Relaxed structures: amorphous Hf72Si23Nb5 oxide

A learned potential made each cell by melting and quenching, and DFT then relaxed it at 0 K.

A cell of the glass, with its volume free (Hf24Nb2O67Si7), relaxed in r2SCAN+rVV10:
100
Lattice="10.7911 0 0 0 10.7911 0 0 0 10.7911" pbc="T T T"
O 7.837 6.598 0.17
O 4.441 9.329 0.173
O 1.926 0.802 0.276
Hf 3.39 5.106 0.346
Hf 6.518 10.137 0.253
O 9.988 1.281 0.439
O 4.893 0.931 0.492
Si 0.728 1.897 0.488
O 10.562 7.495 0.522
O 6.447 3.173 0.563
O 8.741 4.115 0.651
O 4.26 6.767 0.965
O 2.169 8.539 1.138
Hf 8.063 2.233 1.189
O 1.623 5.686 1.215
Si 3.762 8.249 1.18
Hf 3.58 1.94 1.766
O 1.148 2.633 1.849
Hf 8.375 5.708 1.913
O 6.727 8.992 1.954
Nb 0.571 8.107 2.107
O 7.59 0.463 2.189
O 3.269 3.956 2.307
O 10.438 9.695 2.405
O 6.576 5.531 2.517
Hf 1.141 4.524 2.67
O 9.097 7.501 2.726
O 4.25 8.63 2.721
O 2.81 0.537 2.868
O 9.916 4.345 2.989
Hf 8.563 9.544 3.141
O 7.825 2.806 3.245
Si 5.736 9.011 3.239
O 4.983 2.318 3.257
O 0.348 6.62 3.523
O 1.866 8.501 3.77
O 5.371 10.427 3.947
O 4.256 6.064 4.108
Hf 4.022 3.981 4.234
O 6.666 8.131 4.201
Hf 3.146 10.006 4.246
Hf 6.538 1.357 4.26
O 8.438 5.773 4.337
O 2.044 4.931 4.371
Hf 6.251 6.136 4.421
Si 9.673 6.926 4.366
Nb 8.988 3.642 4.583
O 8.252 0.04 4.671
O 9.393 8.464 4.896
O 10.321 2.474 5.041
Hf 2.461 6.84 4.986
O 5.933 4.253 5.16
O 3.98 8.38 5.399
O 3.108 2.941 5.548
O 7.86 2.269 5.649
O 3.023 0.094 5.943
O 10.312 6.476 5.885
O 5.608 1.671 6.057
O 10.736 10.359 6.107
Hf 9.429 0.936 6.192
O 5.695 6.685 6.339
O 1.517 8.091 6.446
O 8.704 4.309 6.453
Si 5.026 8.135 6.61
O 6.13 9.319 6.659
O 3.009 6.021 6.766
Hf 10.378 8.569 6.816
Hf 3.701 1.651 6.873
Hf 6.685 3.409 6.946
Hf 10.169 5.257 7.498
O 0.686 3.81 7.596
O 8.18 10.762 7.676
O 4.695 3.471 7.835
O 8.348 8.141 7.78
Si 7.259 9.38 7.815
O 6.667 5.236 7.975
Hf 4.651 5.578 8.044
O 4.353 7.797 8.066
O 10.203 1.557 8.158
Hf 2.234 7.464 8.242
O 2.113 1.55 8.276
O 0.173 7.022 8.388
Si 0.79 2.456 8.463
O 4.594 0.886 8.699
O 7.158 2.948 8.842
O 10.28 9.404 8.819
O 2.316 9.257 9.042
O 9.055 5.569 9.066
O 6.461 9.413 9.208
O 2.905 5.854 9.335
Hf 9.271 0.158 9.558
Hf 5.3 2.504 9.811
Hf 9.316 7.63 9.768
Hf 3.249 10.712 9.841
Hf 7.317 4.803 9.914
O 0.719 2.929 10.025
O 5.248 4.957 9.992
O 7.512 0.979 10.363
O 3.568 3.074 10.709
O 8.533 9.398 10.706

A cell of the glass, with its volume free (Hf24Nb2O69Si8), relaxed in r2SCAN+rVV10:
103
Lattice="10.9179 0 0 0 10.9179 0 0 0 10.9179" pbc="T T T"
O 7.628 5.055 0.072
Hf 5.491 5.336 0.124
O 9.012 9.683 0.275
O 5.722 10.59 0.303
O 3.851 2.013 0.627
Si 8.078 3.585 0.657
O 3.671 4.52 0.712
O 1.497 3.163 0.976
Si 10.226 6.952 1.202
O 0.624 10.672 1.336
O 6.571 3.442 1.586
O 8.705 7.287 1.575
Hf 2.166 8.886 1.734
O 3.301 10.746 1.658
O 10.75 5.542 1.841
O 0.088 8.256 1.777
O 8.015 0.519 1.852
Hf 1.922 1.359 1.891
O 8.994 3.197 1.946
O 5.623 6.242 1.911
O 2.353 6.834 1.948
Hf 1.914 4.891 2.026
Hf 4.615 3.079 2.273
O 6.966 9.014 2.28
Hf 9.008 9.412 2.305
Hf 5.301 10.146 2.405
O 4.079 8.538 2.525
O 5.571 1.269 2.689
Hf 7.48 2.035 3.055
Hf 7.177 7.052 3.101
O 3.09 2.246 3.336
O 3.573 4.743 3.261
Hf 4.122 6.722 3.428
Hf 9.795 4.425 3.465
O 8.193 5.439 3.517
O 0.809 1.393 3.646
O 9.769 10.588 3.628
O 0.944 4.134 3.653
O 1.918 9.537 3.727
O 5.816 3.346 4.103
O 8.734 8.183 4.06
O 8.839 2.907 4.402
O 5.737 6.975 4.435
O 5.532 9.985 4.379
O 7.375 1.011 4.847
Hf 1.743 2.716 4.916
Hf 0.269 10.71 4.886
O 2.82 7.209 5.005
Si 2.14 8.67 5.145
O 10.27 5.674 5.302
Si 6.242 10.916 5.424
O 0.502 8.645 5.466
Nb 5.256 3.122 5.83
Hf 9.529 7.553 5.761
O 5.077 0.929 6.139
O 1.533 1.038 6.097
O 3.416 2.661 6.087
O 10.723 3.196 6.071
O 9.842 0.397 6.235
Hf 8.912 2.032 6.218
O 2.878 9.668 6.185
O 1.678 4.846 6.292
O 7.757 6.997 6.438
Si 0.053 4.757 6.486
O 4.881 4.761 6.561
O 7.04 10.183 6.617
O 6.885 2.712 6.8
Hf 3.254 0.593 7.042
Nb 3.12 5.771 7.299
O 4.596 7.085 7.321
O 9.894 8.324 7.533
O 10.329 5.246 7.871
Hf 6.55 6.771 7.895
O 2.31 7.175 8.216
Si 6.792 10.195 8.197
O 9.095 2.497 8.291
O 7.365 4.886 8.383
O 5.951 8.858 8.537
O 3.749 10.211 8.574
O 3.071 4.669 8.736
O 3.534 1.703 8.817
Hf 6.822 2.885 8.832
O 6.361 0.749 8.858
Hf 3.888 8.245 8.964
O 8.221 10.138 8.967
O 0.841 2.991 9.144
O 8.045 7.26 9.239
Hf 9.052 5.538 9.384
Hf 9.631 8.682 9.392
Si 10.251 2.597 9.493
O 0.403 9.752 9.675
O 5.348 3.67 9.77
O 5.113 6.777 9.826
Hf 2.731 3.1 10.041
O 10.157 1.169 10.332
Hf 3.85 0.166 10.449
O 1.859 0.926 10.548
O 9.582 3.792 10.45
O 10.317 6.877 10.463
O 7.664 2.266 10.618
Si 0.447 0.081 10.653
O 3.126 9.025 10.741
Hf 7.64 0.202 10.804

A cell of the glass, with its volume free (Hf24Nb2O69Si8), relaxed in r2SCAN+rVV10:
103
Lattice="11.1526 0 0 0 11.1526 0 0 0 11.1526" pbc="T T T"
O 1.942 0.803 0.291
O 1.149 5.927 0.417
O 5.964 2.206 0.487
Hf 2.588 4.018 0.467
Si 5.232 6.415 0.606
O 3.929 5.435 0.776
O 1.78 8.588 0.774
O 7.13 11.084 0.881
Hf 10.303 6.601 0.955
O 6.577 5.787 1.096
O 8.902 2.273 1.291
O 4.439 7.721 1.28
Hf 9.945 0.335 1.618
O 10.059 4.699 1.653
O 9.044 9.678 1.748
O 0.043 2.115 1.79
Hf 7.076 1.73 1.967
O 8.632 6.995 2.012
O 0.565 10.564 2.105
Si 9.992 3.196 2.169
Si 1.123 8.998 2.203
Hf 1.79 1.188 2.327
O 2.416 3.228 2.335
O 11.076 7.901 2.393
O 7.228 3.607 2.945
Hf 7.394 5.69 2.947
O 3.446 0.576 3.117
O 8.866 0.657 3.319
Hf 3.992 7.993 3.333
O 2.293 9.004 3.292
O 3.065 6.236 3.379
Hf 9.123 8.523 3.428
O 5.87 1.317 3.642
O 5.88 6.727 3.614
O 5.186 9.788 3.579
O 9.84 3.151 3.776
Si 4.726 0.144 3.953
Hf 2.761 4.429 4.085
O 0.69 1.126 4.179
O 4.846 4.297 4.191
O 7.582 9.178 4.391
O 8.694 6.675 4.461
O 10.459 9.342 4.626
Hf 6.326 3.108 4.762
Hf 9.671 1.493 4.914
O 0.93 4.769 4.887
O 2.769 2.54 5.236
O 4.409 7.932 5.325
Si 1.429 1.671 5.525
O 7.032 4.958 5.475
Hf 5.149 6.052 5.516
O 7.929 2.104 5.633
Hf 6.075 9.318 5.586
O 4.627 11.13 5.583
O 3.392 5.082 5.919
O 0.151 2.604 6.126
Si 0.194 4.267 6.204
Nb 8.472 6.118 6.281
O 5.457 2.417 6.425
O 9.804 4.78 6.398
O 6.672 7.475 6.434
O 1.948 0.577 6.542
O 10.022 0.246 6.626
Hf 10.567 9.445 6.556
O 7.106 10.579 6.714
O 9.68 7.572 6.866
Hf 3.8 1.316 7.05
O 1.237 9.051 7.166
Hf 7.036 1.249 7.351
O 0.952 4.645 7.618
O 2.722 6.833 7.569
O 5.182 5.658 7.669
Hf 3.303 4.907 7.855
O 4.96 9.041 8.13
O 2.97 2.805 8.156
O 7.957 6.211 8.185
Si 1.77 7.93 8.155
O 8.591 1.999 8.312
O 5.377 1.144 8.54
Hf 6.125 7.328 8.501
O 9.757 9.551 8.54
O 3.119 0.031 8.742
Hf 9.734 0.489 8.776
O 0.423 1.208 9.025
O 0.53 7.213 8.976
Hf 9.427 7.507 9.034
Si 3.936 9.796 9.168
O 2.725 8.628 9.419
O 7.581 11.086 9.481
Hf 0.541 5.114 9.563
O 2.612 5.415 9.744
O 7.538 8.247 9.667
Nb 2.083 1.582 9.773
O 9.916 5.761 10.145
O 5.033 6.88 10.193
Hf 5.928 0.638 10.426
O 1.047 3.344 10.396
O 4.701 10.201 10.531
O 3.528 2.647 10.68
O 9.796 11.136 10.816
O 9.792 8.2 10.916
Hf 8.329 9.712 10.932
Hf 2.781 7.187 11.056

A cell of the glass, with its volume free (Hf24Nb2O67Si7), relaxed in r2SCAN+rVV10:
100
Lattice="10.7708 0 0 0 10.7708 0 0 0 10.7708" pbc="T T T"
Hf 0.916 0 0.118
O 6.293 4.665 0.115
Hf 8.23 5.631 0.244
O 2.096 7.386 0.21
O 5.034 7.362 0.151
Hf 4.239 0.444 0.269
O 5.922 10.06 0.566
O 0.703 4.519 0.654
O 9.866 0.708 0.801
Hf 4.817 3.689 1.129
Hf 7.879 10.71 1.224
O 8.817 3.733 1.326
O 2.493 0.797 1.372
Hf 3.66 6.916 1.415
Hf 0.452 7.781 1.398
O 9.547 6.594 1.488
O 5.09 1.726 1.826
O 2.772 3.615 1.781
O 1.006 9.649 1.981
Si 1.459 4.509 2.074
O 7.207 6.354 2.249
O 8.567 9.171 2.211
O 3.786 8.651 2.266
O 7.768 1.499 2.436
O 4.706 5.402 2.441
O 1.79 6.117 2.515
Si 8.098 3.044 2.616
O 6.607 3.833 2.601
Si 6.215 5.359 3.033
Hf 1.928 0.165 3.19
Hf 8.674 7.522 3.205
O 6.038 10.372 3.175
Si 5.376 1.086 3.345
O 0.56 4.189 3.383
O 10.701 7.764 3.455
O 0.598 1.532 3.658
O 3.856 0.561 3.792
Hf 4.53 9.234 4.032
O 8.806 3.209 4.054
O 5.931 2.111 4.446
Hf 0.56 6.089 4.403
O 6.261 5.484 4.623
O 2.465 9.399 4.573
O 9.327 5.967 4.676
O 4.56 7.37 4.715
O 7.628 7.861 4.881
Nb 0.181 2.806 5.002
O 7.903 0.33 5.386
Hf 7.543 2.283 5.638
Si 5.126 6.183 5.639
O 0.958 4.529 5.786
O 1.576 7.185 5.764
O 5.505 9.653 5.797
Si 1.725 8.836 5.946
O 3.91 5.183 5.982
O 9.593 2.134 6.143
O 0.419 9.769 6.117
O 1.247 1.867 6.18
Hf 7.561 9.378 6.217
Nb 8.118 6.064 6.272
O 7.677 4.298 6.383
O 6.126 6.569 6.881
O 3.905 1.188 6.986
O 2.818 9.138 7.14
Hf 10.7 0.661 7.246
Hf 2.341 5.177 7.194
O 9.697 5.542 7.285
O 8.563 7.791 7.316
O 6.665 1.869 7.457
Hf 4.596 10.189 7.467
O 9.021 10.25 7.567
O 6.614 9.74 8.023
O 2.874 3.537 8.205
O 0.816 7.782 8.239
Hf 4.699 2.431 8.266
O 5.509 4.225 8.299
O 3.348 6.411 8.462
Hf 7.676 0.678 8.749
O 9.465 1.699 8.678
O 0.906 4.902 8.84
Si 10.127 5.407 8.814
O 4.603 8.612 8.829
Hf 9.889 8.664 8.772
O 0.521 10.44 8.861
Hf 2.548 8.199 9.106
O 5.203 0.627 9.212
Hf 5.247 5.796 9.34
O 9.167 4.339 9.647
O 9.677 6.7 9.697
O 7.102 6.804 9.703
Hf 6.313 8.684 9.873
O 8.159 9.685 10.048
Hf 2.117 3.688 10.147
O 2.824 10.036 10.138
O 0.904 2.075 10.243
O 3.959 2.47 10.349
O 7.676 1.598 10.521
Hf 9.595 2.454 10.536
O 3.726 5.05 10.686
O 10.659 8.929 10.676

A cell of the glass, with its volume free (Hf24Nb2O67Si7), relaxed in r2SCAN+rVV10:
100
Lattice="10.7607 0 0 0 10.7607 0 0 0 10.7607" pbc="T T T"
O 3.301 9.698 0.183
Si 7.15 2.726 0.273
O 2.187 5.744 0.345
O 4.573 7.067 0.325
O 0.451 7.817 0.455
Hf 10.418 9.674 0.522
Hf 4.667 0.72 0.769
Hf 10.364 2.605 0.842
O 5.672 2.584 0.959
O 10.037 4.534 0.994
O 6.524 10.658 1.048
O 8.266 2.223 1.414
O 3.515 4.061 1.391
O 6.925 6.359 1.678
Si 2.833 9.416 1.721
Hf 3.611 6.058 1.79
O 3.243 1.631 1.925
O 9.075 10.02 1.947
O 1.427 10.262 1.892
O 2.798 7.924 2.323
O 4.222 10.048 2.342
O 0.253 2.176 2.641
Hf 7.656 0.362 2.736
O 5.166 5.009 2.8
O 5.641 1.234 3.119
Hf 4.533 2.965 3.051
Si 6.719 5.555 3.084
Hf 1.863 1.081 3.295
O 7.809 4.368 3.287
O 0.173 4.668 3.718
O 2.589 5.984 3.704
O 2.539 3.363 3.831
Hf 9.418 3.371 3.81
O 8.945 1.347 3.924
O 0.479 8.129 4.081
Si 1.69 4.712 4.16
O 2.586 9.934 4.235
O 6.663 9.99 4.201
Hf 4.612 10.51 4.343
O 6.595 6.326 4.505
O 3.514 1.422 4.641
Hf 2.484 7.955 4.557
O 5.447 3.387 4.827
O 0.905 1.559 5.085
O 4.445 8.197 5.19
O 9.02 9.665 5.313
Hf 9.932 0.7 5.703
Nb 10.305 8.113 5.652
O 9.466 3.081 5.76
O 1.797 4.639 5.801
O 10.097 6.279 5.864
Nb 7.155 10.176 6.122
Hf 2.229 2.6 6.178
Hf 5.838 6.941 6.208
O 7.878 1.096 6.274
O 0.526 9.916 6.261
O 5.291 0.023 6.385
Si 5.419 3.501 6.397
O 1.585 7.512 6.373
O 7.356 8.205 6.385
O 4.825 5.041 6.745
O 4.187 2.588 7.021
O 6.732 3.301 7.268
Hf 0.452 5.247 7.298
Hf 8.636 2.857 7.602
O 0.806 3.21 7.57
O 2.189 1.117 7.651
O 9.838 1.122 7.678
O 10.121 8.116 7.754
O 9.322 4.781 7.868
Hf 1.404 9.079 7.883
O 6.852 6.41 8
O 4.375 7.107 7.978
O 3.39 9.619 7.999
O 7.483 9.953 8.026
Hf 4.142 0.747 8.079
Si 4.159 5.517 8.214
O 2.681 4.878 8.416
Hf 8.157 7.936 8.405
Hf 0.542 1.478 8.976
O 0.357 5.915 9.292
O 2.245 7.718 9.314
O 0.853 10.205 9.382
O 9.622 2.955 9.529
Hf 4.3 8.549 9.544
O 4.88 4.922 9.561
O 5.221 10.54 9.554
O 7.281 1.697 9.746
O 3.847 1.887 9.828
O 6.374 8.297 9.771
Hf 9.366 4.981 9.98
O 8.391 6.693 10.043
O 8.903 9.242 10.023
Hf 7.305 10.416 9.981
Hf 3.081 3.74 10.269
Si 1.297 6.831 10.289
O 1.33 2.792 10.428
O 7.397 4.273 10.522
Hf 6.445 6.247 10.478
O 10.237 0.84 10.698
